Relaxed structures: Fm-3m MgSe(100) on R-3m Ba2NF(10-14)

2 cells of MgSe(100) on 1 of Ba2NF(10-14), with [011] along [1-210]; the film is strained by +4.0% and +3.2% in the plane and −1.8% along its normal. The learned potential PET-MAD placed the film on the substrate, for up to three pairs of terminations. DFT then relaxed up to 6 Å on each side of the interface, with the rest of the substrate held and the rest of the film rigid, and the same atoms of each slab alone.

The interface (16 Ba, 8 F, 14 Mg, 8 N and 14 Se atoms), relaxed in r2SCAN+rVV10:
60
Lattice="3.9768 0 0 0 8.0153 0 0 0 53.76" pbc="T T F"
Ba 0.005 0.511 7.264
Ba 3.97 4.147 7.49
F 2.002 6.34 7.452
N 1.993 2.205 7.612
F 0.005 0.23 10.059
Ba 1.984 2.364 10.154
N 0 4.272 10.174
Ba 1.987 6.12 10.278
Ba 0 4.276 12.977
Ba 0 0.039 13.138
F 1.988 2.158 13.057
N 1.988 6.165 13.057
Ba 1.988 6.249 15.8
N 0 0.123 15.88
F 0 4.131 15.88
Ba 1.988 2.012 15.961
Ba 0 0.207 18.623
N 1.988 2.096 18.703
F 1.988 6.104 18.703
Ba 0 3.985 18.783
Ba 1.988 2.18 21.445
F 0 0.061 21.526
N 0 4.069 21.526
Ba 1.988 5.958 21.606
Ba 3.974 4.132 24.247
N 2.006 6.079 24.319
F 2.005 1.995 24.424
Ba 0.006 7.851 24.531
F 0.018 3.822 26.932
Ba 1.993 5.95 27.212
Ba 1.989 1.773 27.271
N 0.016 7.917 27.473
Mg 0.009 7.87 29.605
Se 2.012 1.968 30.322
Se 2.011 5.831 30.323
Mg 0.02 3.892 30.599
Mg 2.01 5.989 33.047
Se 0.022 7.904 32.982
Mg 2.011 1.799 33.052
Se 0.023 3.893 33.106
Se 2.011 1.891 35.726
Mg 0.023 3.894 35.726
Se 2.011 5.898 35.726
Mg 0.023 7.902 35.726
Mg 2.011 1.891 38.404
Se 0.023 3.894 38.404
Mg 2.011 5.898 38.404
Se 0.023 7.902 38.404
Se 2.011 1.891 41.081
Mg 0.023 3.894 41.081
Se 2.011 5.898 41.081
Mg 0.023 7.902 41.081
Se 0.023 3.89 43.724
Se 0.023 7.898 43.724
Mg 2.02 1.895 43.812
Mg 2.02 5.902 43.812
Mg 0.025 3.897 46.311
Mg 0.025 7.904 46.311
Se 2.012 1.886 46.507
Se 2.012 5.893 46.507

The strained slab of Fm-3m MgSe(100) alone (14 Mg and 14 Se atoms), relaxed in r2SCAN+rVV10:
28
Lattice="3.9768 0 0 0 8.0153 0 0 0 30.24" pbc="T T F"
Se 2.327 1.852 7.002
Se 1.704 5.864 7.006
Mg 0.341 0.151 7.242
Mg 3.687 4.163 7.25
Mg 2.092 1.901 9.725
Mg 1.933 5.914 9.729
Se 0.032 3.874 9.811
Se 0.018 7.881 9.814
Se 2.014 1.885 12.458
Mg 0.026 3.889 12.458
Se 2.014 5.893 12.458
Mg 0.026 7.896 12.458
Mg 2.014 1.885 15.135
Se 0.026 3.889 15.135
Mg 2.014 5.893 15.135
Se 0.026 7.896 15.135
Se 2.014 1.885 17.813
Mg 0.026 3.889 17.813
Se 2.014 5.893 17.813
Mg 0.026 7.896 17.813
Mg 2.023 1.889 20.544
Se 0.025 3.885 20.456
Mg 2.023 5.897 20.544
Se 0.025 7.893 20.456
Mg 0.028 3.891 23.042
Mg 0.028 7.899 23.042
Se 2.015 1.88 23.238
Se 2.015 5.888 23.238
